Relaxed crystal structures

NiPdO3 (R-3), relaxed in r2SCAN+U:
{"group": "R-3", "cell": {"a": 5.096, "c": 13.755}, "sites": [["Ni", "6c", 0, 0, 0.3566], ["Pd", "6c", 0, 0, 0.1571], ["O", "18f", 0.3076, 0.0071, 0.2493]]}

Ni2PdPtO6 (R3), relaxed in r2SCAN+U:
{"group": "R3", "cell": {"a": 5.129, "c": 13.76}, "sites": [["Ni", "3a", 0, 0, 0.357], ["Ni", "3a", 0, 0, 0.6422], ["Pd", "3a", 0, 0, 0.1572], ["Pt", "3a", 0, 0, 0.843], ["O", "9b", 0.3077, 0.0069, 0.2491], ["O", "9b", 0.6922, 0.9931, 0.7512]]}

MgNiPdO4 (P2/m), relaxed in r2SCAN+U:
{"group": "P2/m", "cell": {"a": 5.153, "b": 3.005, "c": 5.19, "beta": 110.34}, "sites": [["Pd", "1a", 0, 0, 0], ["Ni", "1e", 0.5, 0.5, 0], ["Mg", "1f", 0, 0.5, 0.5], ["O", "2m", 0.2347, 0, 0.7634], ["O", "2n", 0.2248, 0.5, 0.222]]}

ZnNiPdO4 (P2/m), relaxed in r2SCAN+U:
{"group": "P2/m", "cell": {"a": 5.164, "b": 3.008, "c": 5.253, "beta": 110.4}, "sites": [["Pd", "1a", 0, 0, 0], ["Ni", "1e", 0.5, 0.5, 0], ["Zn", "1f", 0, 0.5, 0.5], ["O", "2m", 0.2351, 0, 0.7682], ["O", "2n", 0.2248, 0.5, 0.2183]]}

ZnNiPdO4 (P4122), relaxed in r2SCAN+U:
{"group": "P4_122", "cell": {"a": 5.981, "c": 8.416}, "sites": [["Ni", "4a", 0, 0.2417, 0], ["Pd", "4b", 0.5, 0.2463, 0], ["Zn", "4c", 0.2491, 0.2491, 0.375], ["O", "8d", 0.9808, 0.7428, 0.2567], ["O", "8d", 0.5205, 0.2532, 0.2381]]}

Li2NiPdO4 (P2/m), relaxed in r2SCAN+U:
{"group": "P2/m", "cell": {"a": 5.158, "b": 2.974, "c": 5.059, "beta": 109.39}, "sites": [["Pd", "1a", 0, 0, 0], ["Ni", "1e", 0.5, 0.5, 0], ["Li", "1f", 0, 0.5, 0.5], ["Li", "1g", 0.5, 0, 0.5], ["O", "2m", 0.2507, 0, 0.7666], ["O", "2n", 0.2302, 0.5, 0.2311]]}

Ni3PdPt2O9 (P-3), relaxed in r2SCAN+U:
{"group": "P-3", "cell": {"a": 5.142, "c": 13.756}, "sites": [["Ni", "2c", 0, 0, 0.3599], ["Ni", "2d", "1/3", "2/3", 0.0245], ["Ni", "2d", "1/3", "2/3", 0.3114], ["Pt", "2c", 0, 0, 0.158], ["Pt", "2d", "1/3", "2/3", 0.823], ["Pd", "2d", "1/3", "2/3", 0.5097], ["O", "6g", 0.3079, 0.0068, 0.2499], ["O", "6g", 0.974, 0.3405, 0.5818], ["O", "6g", 0.6414, 0.6736, 0.915]]}

Ni3PdPt2O9 (P3c1), relaxed in r2SCAN+U:
{"group": "P3c1", "cell": {"a": 5.122, "c": 13.701}, "sites": [["Ni", "2a", 0, 0, 0.29], ["Ni", "2b", "1/3", "2/3", 0.9545], ["Ni", "2c", "2/3", "1/3", 0.6211], ["Pd", "2a", 0, 0, 0.9896], ["Pt", "2b", "1/3", "2/3", 0.6552], ["Pt", "2c", "2/3", "1/3", 0.3224], ["O", "6d", 0.0333, 0.3663, 0.0584], ["O", "6d", 0.6985, 0.6953, 0.3909], ["O", "6d", 0.3652, 0.0303, 0.7249]]}
